Relaxed structures from a DFT study of these cases:
- tricarbonyl(trimethylenemethane)ruthenium adsorbed on a full inhibitor layer of bis(dimethylamino)dimethylsilane (bound by SiMe2(NMe2)2 → SiC6H17N2* + ½ H2; 1.9 per nm²), less one molecule per cell, on bare Ru(0001)
- the reaction [C6H17N2Si]* + Ru(tmm)(CO)3 → [C6H17N2Si]Ru(tmm)(CO)2* + CO (Ru(tmm)(CO)3 = tricarbonyl(trimethylenemethane)ruthenium) at a full inhibitor layer of bis(dimethylamino)dimethylsilane (bound by SiMe2(NMe2)2 → SiC6H17N2* + ½ H2; 1.9 per nm²) on bare Ru(0001)
- the reaction Ru(tmm)(CO)3 → Ru(tmm)(CO)2* + CO* (Ru(tmm)(CO)3 = tricarbonyl(trimethylenemethane)ruthenium) at a full inhibitor layer of bis(dimethylamino)dimethylsilane (bound by SiMe2(NMe2)2 → SiC6H17N2* + ½ H2; 1.9 per nm²), less one molecule per cell, on bare Ru(0001)
- the reaction Ru(tmm)(CO)3 → C7H5O3Ru* + H* (by C-H scission; Ru(tmm)(CO)3 = tricarbonyl(trimethylenemethane)ruthenium) at a full inhibitor layer of bis(dimethylamino)dimethylsilane (bound by SiMe2(NMe2)2 → SiC6H17N2* + ½ H2; 1.9 per nm²) on bare Ru(0001)
- the reaction Ru(tmm)(CO)3 → Ru(tmm)(CO)2* + CO* (Ru(tmm)(CO)3 = tricarbonyl(trimethylenemethane)ruthenium) at a full inhibitor layer of bis(dimethylamino)dimethylsilane (bound by SiMe2(NMe2)2 → SiC6H17N2* + ½ H2; 1.9 per nm²) on bare Ru(0001)
- tricarbonyl(trimethylenemethane)ruthenium adsorbed on a full inhibitor layer of bis(dimethylamino)dimethylsilane (bound by SiMe2(NMe2)2 → SiC6H17N2* + ½ H2; 1.9 per nm²) on bare Ru(0001)

They can include metastable forms and reference structures, such as a clean host or a free molecule. Learned potentials proposed many of the starting structures, and made any amorphous part.

A slab (C25H57N6O3Ru101Si3), relaxed in r2SCAN+rVV10 with the first 50 atoms held:
195
Lattice="13.485 0 0 -6.7425 11.6784 0 0 0 30" pbc="T T F"
Ru 0 1.557 6
Ru 2.697 1.557 6
Ru 5.394 1.557 6
Ru 8.091 1.557 6
Ru 10.788 1.557 6
Ru -1.349 3.893 6
Ru 1.348 3.893 6
Ru 4.045 3.893 6
Ru 6.742 3.893 6
Ru 9.439 3.893 6
Ru -2.697 6.229 6
Ru 0 6.229 6
Ru 2.697 6.229 6
Ru 5.394 6.229 6
Ru 8.091 6.229 6
Ru -4.046 8.564 6
Ru -1.349 8.564 6
Ru 1.348 8.564 6
Ru 4.045 8.564 6
Ru 6.742 8.564 6
Ru -5.394 10.9 6
Ru -2.697 10.9 6
Ru 0 10.9 6
Ru 2.697 10.9 6
Ru 5.394 10.9 6
Ru 1.348 0.779 8.126
Ru 4.045 0.779 8.126
Ru 6.742 0.779 8.126
Ru 9.439 0.779 8.126
Ru 12.136 0.779 8.126
Ru 0 3.114 8.126
Ru 2.697 3.114 8.126
Ru 5.394 3.114 8.126
Ru 8.091 3.114 8.126
Ru 10.788 3.114 8.126
Ru -1.349 5.45 8.126
Ru 1.348 5.45 8.126
Ru 4.045 5.45 8.126
Ru 6.742 5.45 8.126
Ru 9.439 5.45 8.126
Ru -2.697 7.786 8.126
Ru 0 7.786 8.126
Ru 2.697 7.786 8.126
Ru 5.394 7.786 8.126
Ru 8.091 7.786 8.126
Ru -4.046 10.121 8.126
Ru -1.349 10.121 8.126
Ru 1.348 10.121 8.126
Ru 4.045 10.121 8.126
Ru 6.742 10.121 8.126
Ru 2.691 1.555 10.248
Ru 5.395 1.559 10.249
Ru 8.086 1.555 10.24
Ru 2.705 6.221 10.249
Ru 8.086 6.225 10.248
Ru -1.35 8.584 10.213
Ru -5.4 10.907 10.238
Ru 2.697 10.9 10.244
Ru 5.393 10.903 10.247
Ru -0.009 1.562 10.273
Ru 10.801 1.559 10.252
Ru -1.341 3.881 10.253
Ru 1.346 3.888 10.262
Ru 4.059 3.89 10.258
Ru 6.732 3.899 10.273
Ru 9.444 3.89 10.251
Ru -2.701 6.227 10.252
Ru 0.004 6.232 10.255
Ru 5.398 6.219 10.251
Ru -4.049 8.564 10.252
Ru 1.347 8.561 10.261
Ru 4.042 8.565 10.257
Ru 6.742 8.568 10.25
Ru -2.683 10.901 10.253
Ru -0.013 10.895 10.253
Ru 4.044 0.744 12.289
Ru 6.746 0.733 12.29
Ru 1.391 0.771 12.285
Ru 9.395 0.763 12.267
Ru 2.684 3.091 12.274
Ru 8.101 3.103 12.267
Ru 10.74 3.121 12.344
Ru -1.356 5.441 12.277
Ru 1.353 5.475 12.276
Ru 4.019 5.462 12.347
Ru 9.443 5.468 12.279
Ru -2.713 7.788 12.319
Ru 0.002 7.788 12.328
Ru 2.682 7.797 12.296
Ru 5.383 7.826 12.274
Ru 8.112 7.819 12.278
Ru -4.09 10.148 12.289
Ru 1.383 10.133 12.303
Ru 4.027 10.084 12.287
Ru 6.76 10.099 12.284
Ru 12.131 0.739 12.371
Ru 0.022 3.132 12.408
Ru 5.412 3.086 12.376
Ru 6.773 5.486 12.378
Ru -1.35 10.118 12.415
C -1.41 8.651 13.979
H -2.347 7.936 14.11
H -0.514 7.901 14.136
C 10.439 3.087 14.474
C 3.848 5.551 14.492
N 12.068 0.608 14.639
H 3.384 2.784 14.637
N 5.469 3.049 14.649
H -1.298 5.092 14.577
H 5.669 7.555 14.58
N -0.144 3.299 14.732
N 6.779 5.724 14.653
H 7.437 7.731 14.68
H 4.109 10.559 14.693
H 0.668 0.222 14.78
H 9.944 0.399 14.768
H 4.325 1.295 14.808
H 9.549 2.531 14.785
H 7.545 2.626 14.776
H 2.943 5.048 14.841
H 0.448 5.326 14.816
H 8.861 5.935 14.833
H 3.764 6.588 14.832
H 6.479 1.232 14.881
H 10.341 4.1 14.873
H -3.739 10.265 14.874
H 6.377 10.48 14.854
C 6.58 7.138 15.028
H 1.451 1.961 15.108
C 4.258 2.347 15.111
H 8.274 4.292 15.101
C -0.409 4.706 15.101
H 1.767 9.939 15.097
C 4.113 11.577 15.107
C 6.601 2.277 15.19
Si 11.915 2.313 15.181
Si 5.345 4.773 15.17
C 6.468 11.527 15.18
H 1.824 3.671 15.313
C 8.054 5.335 15.279
C 1.066 2.909 15.476
H 0.591 11.134 15.665
H 2.848 0.054 15.839
Si -1.358 9.123 15.813
H 1.573 7.601 15.902
C -3.55 10.691 15.868
C 1.155 10.25 15.963
H 6.507 7.246 16.121
H 4.153 2.388 16.206
H -0.574 4.814 16.184
N -2.14 10.624 16.202
H 4.105 11.501 16.205
H 6.632 2.318 16.289
O 4.116 8.579 16.277
H 6.48 11.551 16.279
H 8.036 5.525 16.362
H -1.931 6.735 16.405
N 0.259 9.197 16.394
H -3.318 7.805 16.487
H 0.876 2.848 16.556
H -4.181 10.157 16.601
C -2.249 7.733 16.714
C 0.973 7.986 16.743
H 1.841 10.528 16.78
C 11.858 2.249 17.069
C 5.393 4.757 17.058
H 0.282 7.205 17.061
H 10.869 1.907 17.382
H 5.324 5.783 17.433
C 4.411 8.808 17.357
H 4.545 0.567 17.532
H -0.891 1.593 17.541
H -1.497 3.247 17.495
H 4.524 4.228 17.456
H 6.286 4.305 17.496
C -1.887 11.195 17.517
H 1.66 8.179 17.578
H 7.336 9.795 17.745
H -2.129 7.812 17.798
H -0.826 11.144 17.758
H -2.445 10.679 18.317
H 7.061 7.447 18.37
C 6.94 10.081 18.712
H 7.031 11.129 18.973
Ru 4.929 9.192 19.155
C 6.658 7.769 19.323
C 3.932 10.816 19.296
O 10.095 0.119 19.4
C 6.921 9.105 19.758
C 3.63 8.059 19.983
H 6.515 6.993 20.064
O 2.887 7.357 20.496
C 6.242 9.503 20.95
H 6.305 10.536 21.267
H 6.09 8.771 21.734

A slab (C25H57N6O3Ru101Si3), relaxed in r2SCAN+rVV10 with the first 50 atoms held:
195
Lattice="13.485 0 0 -6.7425 11.6784 0 0 0 30" pbc="T T F"
Ru 0 1.557 6
Ru 2.697 1.557 6
Ru 5.394 1.557 6
Ru 8.091 1.557 6
Ru 10.788 1.557 6
Ru -1.349 3.893 6
Ru 1.348 3.893 6
Ru 4.045 3.893 6
Ru 6.742 3.893 6
Ru 9.439 3.893 6
Ru -2.697 6.229 6
Ru 0 6.229 6
Ru 2.697 6.229 6
Ru 5.394 6.229 6
Ru 8.091 6.229 6
Ru -4.046 8.564 6
Ru -1.349 8.564 6
Ru 1.348 8.564 6
Ru 4.045 8.564 6
Ru 6.742 8.564 6
Ru -5.394 10.9 6
Ru -2.697 10.9 6
Ru 0 10.9 6
Ru 2.697 10.9 6
Ru 5.394 10.9 6
Ru 1.348 0.779 8.126
Ru 4.045 0.779 8.126
Ru 6.742 0.779 8.126
Ru 9.439 0.779 8.126
Ru 12.136 0.779 8.126
Ru 0 3.114 8.126
Ru 2.697 3.114 8.126
Ru 5.394 3.114 8.126
Ru 8.091 3.114 8.126
Ru 10.788 3.114 8.126
Ru -1.349 5.45 8.126
Ru 1.348 5.45 8.126
Ru 4.045 5.45 8.126
Ru 6.742 5.45 8.126
Ru 9.439 5.45 8.126
Ru -2.697 7.786 8.126
Ru 0 7.786 8.126
Ru 2.697 7.786 8.126
Ru 5.394 7.786 8.126
Ru 8.091 7.786 8.126
Ru -4.046 10.121 8.126
Ru -1.349 10.121 8.126
Ru 1.348 10.121 8.126
Ru 4.045 10.121 8.126
Ru 6.742 10.121 8.126
Ru 2.692 1.556 10.248
Ru 5.394 1.56 10.248
Ru 8.087 1.554 10.239
Ru 2.705 6.221 10.25
Ru 8.086 6.225 10.249
Ru -1.35 8.584 10.214
Ru -5.398 10.907 10.238
Ru 2.697 10.9 10.244
Ru 5.393 10.903 10.246
Ru -0.009 1.562 10.271
Ru 10.801 1.559 10.252
Ru -1.342 3.881 10.253
Ru 1.346 3.888 10.26
Ru 4.059 3.891 10.259
Ru 6.731 3.9 10.272
Ru 9.444 3.891 10.252
Ru -2.702 6.226 10.253
Ru 0.003 6.232 10.254
Ru 5.398 6.219 10.253
Ru -4.049 8.564 10.252
Ru 1.347 8.561 10.261
Ru 4.042 8.565 10.258
Ru 6.742 8.567 10.252
Ru -2.683 10.9 10.254
Ru -0.013 10.895 10.253
Ru 4.043 0.746 12.29
Ru 6.746 0.73 12.287
Ru 1.393 0.772 12.283
Ru 9.398 0.764 12.266
Ru 2.685 3.091 12.274
Ru 8.101 3.104 12.266
Ru 10.741 3.121 12.346
Ru -1.355 5.44 12.277
Ru 1.354 5.475 12.275
Ru 9.441 5.468 12.281
Ru -2.714 7.788 12.32
Ru 0 7.788 12.325
Ru 2.684 7.797 12.297
Ru 5.382 7.825 12.276
Ru 8.111 7.819 12.279
Ru -4.089 10.146 12.289
Ru 1.384 10.133 12.305
Ru 4.028 10.083 12.288
Ru 6.761 10.096 12.284
Ru 12.133 0.741 12.366
Ru 0.023 3.132 12.404
Ru 5.408 3.085 12.373
Ru 4.018 5.461 12.354
Ru 6.773 5.489 12.383
Ru -1.35 10.117 12.418
C -1.414 8.65 13.984
H -0.531 7.88 14.127
H -2.362 7.952 14.119
C 10.454 3.086 14.482
C 3.856 5.532 14.504
N 12.089 0.615 14.625
N 5.496 3.029 14.634
H -1.289 5.093 14.566
H 5.628 7.538 14.606
H 0.693 0.247 14.745
H 9.969 0.383 14.723
H 3.418 2.708 14.711
H 7.586 2.679 14.695
N -0.128 3.303 14.718
N 6.775 5.724 14.656
H 7.389 7.744 14.724
H 4.151 10.55 14.715
H 4.404 1.242 14.817
H 6.574 1.244 14.808
H 9.569 2.525 14.798
H 0.46 5.331 14.789
H 8.852 5.974 14.845
H 6.417 10.496 14.823
H 10.352 4.098 14.881
H 2.95 5.036 14.858
H 3.78 6.569 14.853
H -3.699 10.274 14.894
H 1.685 10.121 14.971
H 1.449 1.953 15.132
C 4.324 2.288 15.138
C 6.667 2.289 15.13
H 8.298 4.321 15.114
C -0.394 4.711 15.082
C 6.542 7.128 15.056
C 4.137 11.582 15.098
Si 11.936 2.316 15.179
H 1.859 3.661 15.225
Si 5.356 4.746 15.17
C 6.5 11.542 15.154
C 8.057 5.36 15.289
C 1.09 2.926 15.452
H 1.654 7.73 15.597
Si -1.311 9.104 15.82
H 0.542 11.221 15.76
H 2.878 0.023 15.915
C 1.153 10.333 15.919
C -3.521 10.659 15.906
H 6.462 7.207 16.15
H 4.273 2.311 16.237
H 6.732 2.316 16.228
H -0.548 4.82 16.166
N -2.114 10.583 16.25
H 4.107 11.54 16.193
N 0.33 9.22 16.338
H 6.528 11.563 16.253
H 8.03 5.552 16.37
H -1.815 6.698 16.397
H 0.926 2.932 16.539
C 1.116 8.013 16.518
H -3.207 7.743 16.598
H -4.162 10.096 16.61
C -2.123 7.685 16.746
H 1.91 10.561 16.684
H 0.484 7.176 16.818
H 5.813 9.187 16.849
H 4.008 8.874 16.949
C 11.905 2.246 17.067
C 5.419 4.705 17.053
H 1.862 8.158 17.311
H 10.941 1.848 17.396
H 5.403 5.731 17.429
C 4.911 9.212 17.446
H -0.8 1.635 17.528
H -1.502 3.251 17.489
H 4.529 4.218 17.459
H 6.297 4.214 17.479
H 4.568 0.491 17.622
C -1.87 11.117 17.581
H -1.932 7.744 17.821
H -0.811 11.054 17.831
H -2.437 10.582 18.362
C 4.817 10.198 18.479
H 6.971 10.452 18.586
H 2.728 9.775 18.893
O 7.734 6.871 18.95
C 6.767 7.436 19.192
C 6.048 10.473 19.154
O 3.136 6.168 19.341
C 3.669 10.094 19.324
C 3.92 6.996 19.42
Ru 5.175 8.439 19.528
H 6.036 11.123 20.02
H 3.603 10.733 20.195
C 5.314 8.464 21.437
O 5.395 8.525 22.576

A slab (C18H51N6Ru100Si3), relaxed in r2SCAN+rVV10 with the first 50 atoms held:
178
Lattice="13.485 0 0 -6.7425 11.6784 0 0 0 25" pbc="T T F"
Ru 0 1.557 6
Ru 2.697 1.557 6
Ru 5.394 1.557 6
Ru 8.091 1.557 6
Ru 10.788 1.557 6
Ru -1.349 3.893 6
Ru 1.348 3.893 6
Ru 4.045 3.893 6
Ru 6.742 3.893 6
Ru 9.439 3.893 6
Ru -2.697 6.229 6
Ru 0 6.229 6
Ru 2.697 6.229 6
Ru 5.394 6.229 6
Ru 8.091 6.229 6
Ru -4.046 8.564 6
Ru -1.349 8.564 6
Ru 1.348 8.564 6
Ru 4.045 8.564 6
Ru 6.742 8.564 6
Ru -5.394 10.9 6
Ru -2.697 10.9 6
Ru 0 10.9 6
Ru 2.697 10.9 6
Ru 5.394 10.9 6
Ru 1.348 0.779 8.126
Ru 4.045 0.779 8.126
Ru 6.742 0.779 8.126
Ru 9.439 0.779 8.126
Ru 12.136 0.779 8.126
Ru 0 3.114 8.126
Ru 2.697 3.114 8.126
Ru 5.394 3.114 8.126
Ru 8.091 3.114 8.126
Ru 10.788 3.114 8.126
Ru -1.349 5.45 8.126
Ru 1.348 5.45 8.126
Ru 4.045 5.45 8.126
Ru 6.742 5.45 8.126
Ru 9.439 5.45 8.126
Ru -2.697 7.786 8.126
Ru 0 7.786 8.126
Ru 2.697 7.786 8.126
Ru 5.394 7.786 8.126
Ru 8.091 7.786 8.126
Ru -4.046 10.121 8.126
Ru -1.349 10.121 8.126
Ru 1.348 10.121 8.126
Ru 4.045 10.121 8.126
Ru 6.742 10.121 8.126
Ru 2.709 1.554 10.239
Ru 5.399 1.554 10.232
Ru 10.794 1.55 10.24
Ru -1.342 3.879 10.243
Ru 1.352 3.902 10.244
Ru 9.438 3.893 10.243
Ru 5.395 6.242 10.234
Ru -0.003 10.91 10.241
Ru -0.012 1.554 10.264
Ru 8.077 1.557 10.262
Ru 4.058 3.882 10.255
Ru 6.741 3.884 10.253
Ru -2.696 6.235 10.252
Ru -0.001 6.23 10.261
Ru 2.691 6.229 10.254
Ru 8.096 6.24 10.257
Ru -4.043 8.569 10.256
Ru -1.347 8.564 10.255
Ru 1.338 8.574 10.254
Ru 4.052 8.557 10.253
Ru 6.741 8.569 10.257
Ru -5.39 10.895 10.258
Ru -2.698 10.898 10.257
Ru 2.68 10.899 10.255
Ru 5.398 10.909 10.279
Ru 1.384 0.745 12.282
Ru 4.06 0.787 12.294
Ru 6.728 0.801 12.302
Ru 9.412 0.802 12.3
Ru 0.091 3.111 12.344
Ru 2.726 3.095 12.263
Ru 8.103 3.102 12.299
Ru 10.786 3.176 12.298
Ru -1.355 5.434 12.322
Ru 4.045 5.439 12.307
Ru 1.356 5.465 12.287
Ru 6.737 5.46 12.305
Ru 9.416 5.483 12.282
Ru -2.706 7.79 12.305
Ru -0.035 7.76 12.3
Ru 2.665 7.8 12.321
Ru 5.428 7.826 12.296
Ru 8.097 7.814 12.314
Ru -4.035 10.115 12.31
Ru -1.354 10.126 12.313
Ru 4.057 10.099 12.289
Ru 6.761 10.098 12.311
Ru 12.103 0.795 12.381
Ru 5.404 3.162 12.409
Ru 1.371 10.081 12.354
C 5.371 4.595 14.017
H 6.255 5.348 14.138
C -2.269 4.078 14.209
H 4.433 5.28 14.162
H 2.523 8.12 14.244
C 2.273 9.238 14.16
H 9.778 0.124 14.337
H -1.551 4.954 14.293
H 1.045 0.975 14.426
H 3.213 9.74 14.467
N 11.697 1.033 14.634
H 9.74 1.894 14.629
N 0.362 2.986 14.584
H -1.215 9.541 14.553
H 2.306 2.199 14.665
H 8.453 3.72 14.72
H 10.333 4.434 14.744
H 1.897 4.412 14.805
C 10.24 0.962 14.903
H -0.549 11.154 14.893
H 7.307 1.476 14.957
C 1.292 1.911 14.951
H 0.28 5.088 14.97
Si -1.334 2.729 15.056
H 6.614 11.458 15.131
C 0.893 4.218 15.202
H 5.238 6.965 15.23
H 5.055 10.685 15.16
C -0.646 10.142 15.286
C 5.577 11.61 15.407
Si 1.013 9.337 15.569
H 4.065 1.999 15.833
C 8.187 3.889 15.79
Si 5.492 4.035 15.818
H -1.446 7.671 15.81
H 8.088 4.971 15.924
H 10.032 0.742 15.956
H 1.281 1.705 16.032
C 7.097 1.775 16.005
N 0.649 7.681 16.012
N 6.973 3.206 16.143
C 5.649 6.852 16.236
H 6.701 7.178 16.199
H -1.271 10.17 16.184
H 6.182 1.274 16.317
H 0.959 4.091 16.29
H 2.682 7.212 16.325
C 4.154 2.903 16.438
H 9.028 3.538 16.402
H 12.237 0.108 16.486
H 3.192 3.412 16.456
H -0.762 6.218 16.53
C -0.673 7.31 16.49
H 3.739 9.521 16.478
H 7.918 1.399 16.626
N 5.493 5.501 16.739
H 1.555 5.957 16.823
C 1.704 7.038 16.781
C -1.451 2.827 16.93
H 5.113 7.553 16.89
N 1.787 10.202 16.88
H 11.08 2.429 17.286
H -1.398 3.867 17.258
C 3.147 9.931 17.296
H -0.658 2.275 17.442
H 4.39 2.604 17.463
H -0.892 7.686 17.504
H 3.637 10.852 17.644
H -0.008 10.917 17.725
H 1.748 7.397 17.823
C 1.003 10.644 18.021
H 3.193 9.213 18.13
C 5.805 5.417 18.154
H 6.84 5.725 18.367
H 5.689 4.395 18.517
H 1.464 11.529 18.478
H 5.139 6.066 18.738
H 0.938 9.873 18.805

A slab (C25H57N6O3Ru101Si3), relaxed in r2SCAN+rVV10 with the first 50 atoms held:
195
Lattice="13.485 0 0 -6.7425 11.6784 0 0 0 30" pbc="T T F"
Ru 0 1.557 6
Ru 2.697 1.557 6
Ru 5.394 1.557 6
Ru 8.091 1.557 6
Ru 10.788 1.557 6
Ru -1.349 3.893 6
Ru 1.348 3.893 6
Ru 4.045 3.893 6
Ru 6.742 3.893 6
Ru 9.439 3.893 6
Ru -2.697 6.229 6
Ru 0 6.229 6
Ru 2.697 6.229 6
Ru 5.394 6.229 6
Ru 8.091 6.229 6
Ru -4.046 8.564 6
Ru -1.349 8.564 6
Ru 1.348 8.564 6
Ru 4.045 8.564 6
Ru 6.742 8.564 6
Ru -5.394 10.9 6
Ru -2.697 10.9 6
Ru 0 10.9 6
Ru 2.697 10.9 6
Ru 5.394 10.9 6
Ru 1.348 0.779 8.126
Ru 4.045 0.779 8.126
Ru 6.742 0.779 8.126
Ru 9.439 0.779 8.126
Ru 12.136 0.779 8.126
Ru 0 3.114 8.126
Ru 2.697 3.114 8.126
Ru 5.394 3.114 8.126
Ru 8.091 3.114 8.126
Ru 10.788 3.114 8.126
Ru -1.349 5.45 8.126
Ru 1.348 5.45 8.126
Ru 4.045 5.45 8.126
Ru 6.742 5.45 8.126
Ru 9.439 5.45 8.126
Ru -2.697 7.786 8.126
Ru 0 7.786 8.126
Ru 2.697 7.786 8.126
Ru 5.394 7.786 8.126
Ru 8.091 7.786 8.126
Ru -4.046 10.121 8.126
Ru -1.349 10.121 8.126
Ru 1.348 10.121 8.126
Ru 4.045 10.121 8.126
Ru 6.742 10.121 8.126
Ru 10.799 1.549 10.239
Ru 8.078 1.55 10.246
Ru -1.344 3.878 10.233
Ru 9.456 3.89 10.206
Ru -2.707 6.244 10.227
Ru 4.049 8.558 10.238
Ru 6.758 8.576 10.219
Ru -2.68 10.91 10.191
Ru 0.017 10.903 10.232
Ru -0.012 1.554 10.276
Ru 2.693 1.565 10.263
Ru 5.393 1.568 10.267
Ru 1.356 3.894 10.258
Ru 4.055 3.888 10.271
Ru 6.729 3.899 10.252
Ru 0.01 6.227 10.264
Ru 2.704 6.209 10.252
Ru 5.387 6.219 10.262
Ru 8.096 6.243 10.266
Ru -4.047 8.571 10.259
Ru -1.341 8.564 10.259
Ru 1.336 8.57 10.251
Ru -5.38 10.889 10.25
Ru 2.678 10.893 10.266
Ru 5.403 10.914 10.285
Ru 8.083 3.122 12.246
Ru 1.334 0.75 12.297
Ru 4.02 0.783 12.309
Ru 6.78 0.762 12.275
Ru 9.421 0.789 12.289
Ru 2.719 3.114 12.288
Ru 10.781 3.192 12.268
Ru 1.354 5.443 12.283
Ru -1.333 5.451 12.272
Ru 6.723 5.452 12.279
Ru 9.453 5.467 12.327
Ru -2.668 7.758 12.283
Ru -0.029 7.765 12.315
Ru 2.683 7.781 12.276
Ru 5.385 7.782 12.282
Ru -1.321 10.113 12.294
Ru 4.018 10.115 12.273
Ru 12.095 0.799 12.395
Ru 0.025 3.133 12.352
Ru 5.44 3.091 12.411
Ru 4.057 5.408 12.409
Ru -3.997 10.129 12.372
Ru 1.4 10.062 12.387
Ru 6.765 10.172 12.363
Ru 8.128 7.814 12.579
C 8.837 6.588 13.938
C 6.666 8.753 13.857
C -2.616 10.836 13.928
H 4.167 0.312 14.096
H 9.547 1.641 14.124
H 2.861 8.112 14.133
C 2.529 9.229 14.097
H -1.472 10.527 14.053
H 8.072 3.064 14.215
C 10.818 3.967 14.278
O 5.627 8.198 14.345
H 3.505 9.721 14.349
H -2.159 4.944 14.435
H 0.765 1.149 14.548
H 7.334 4.708 14.524
N 0.067 3.137 14.6
C 4.219 5.46 14.594
H 0.354 7.183 14.614
H -0.628 8.663 14.566
H 6.805 1.084 14.683
N 11.514 1.05 14.711
H 2.012 2.404 14.651
N 6.009 3.058 14.737
Ru -5.229 9.654 14.724
H 2.968 11.591 14.68
C 10.045 0.937 14.833
C 7.335 3.658 14.818
H 9.856 4.101 14.773
H 1.47 4.7 14.76
H 4.778 6.379 14.771
H -2.775 8.261 14.892
C 1.02 2.112 15.005
H -0.214 5.203 15.004
H 3.209 5.683 14.965
Si 11.89 2.757 15.116
O 8.997 6.317 15.087
C 0.507 4.413 15.202
C 0.007 8.045 15.21
C -3.246 10.353 15.177
C 6.152 1.713 15.317
H 5.016 10.729 15.323
H 5.193 1.218 15.422
C -3.313 8.973 15.51
C 12.08 0.044 15.639
H 13.164 0.034 15.616
H 2.56 0.551 15.56
Si 4.901 4.165 15.709
Si 1.526 8.987 15.695
H 9.677 1.243 15.823
H 7.752 3.61 15.836
H 3.39 2.21 15.9
C -4.145 11.201 15.88
H 6.38 6.629 16.044
H -0.624 7.662 16.014
H 1.052 1.992 16.097
H 6.628 1.77 16.306
H 0.639 4.306 16.286
H 4.34 8.751 16.264
C 7.428 9.329 16.332
H -1.018 10.268 16.322
C 3.68 3.034 16.539
H -3.425 8.682 16.548
N 1.073 10.457 16.527
H 11.739 0.219 16.666
N 2.45 7.933 16.709
H 2.784 3.591 16.813
C 6.6 6.059 16.946
H -4.292 11.043 16.942
C -1.667 2.904 16.988
N 5.825 4.831 17.016
H 7.675 5.851 16.953
C 3.847 8.152 17.028
H 4.369 7.193 17.07
C -0.275 10.537 17.07
H 3.055 10.838 17.135
H -1.659 3.96 17.271
H 10.884 2.484 17.373
H 0.799 6.826 17.407
O 6.929 9.207 17.374
H -0.488 11.56 17.401
H -0.848 2.403 17.509
H 4.083 2.593 17.451
C 2.034 10.938 17.506
H 8.599 0.321 17.729
H 2.381 6.074 17.674
C 1.838 7.031 17.662
H 6.381 6.697 17.81
H -0.423 9.881 17.945
H 3.982 8.649 18.001
H 7.311 3.872 18.176
C 6.229 4.085 18.192
H 5.707 3.136 18.285
H 1.975 10.387 18.459
H 1.863 7.426 18.69
H 6.036 4.667 19.103
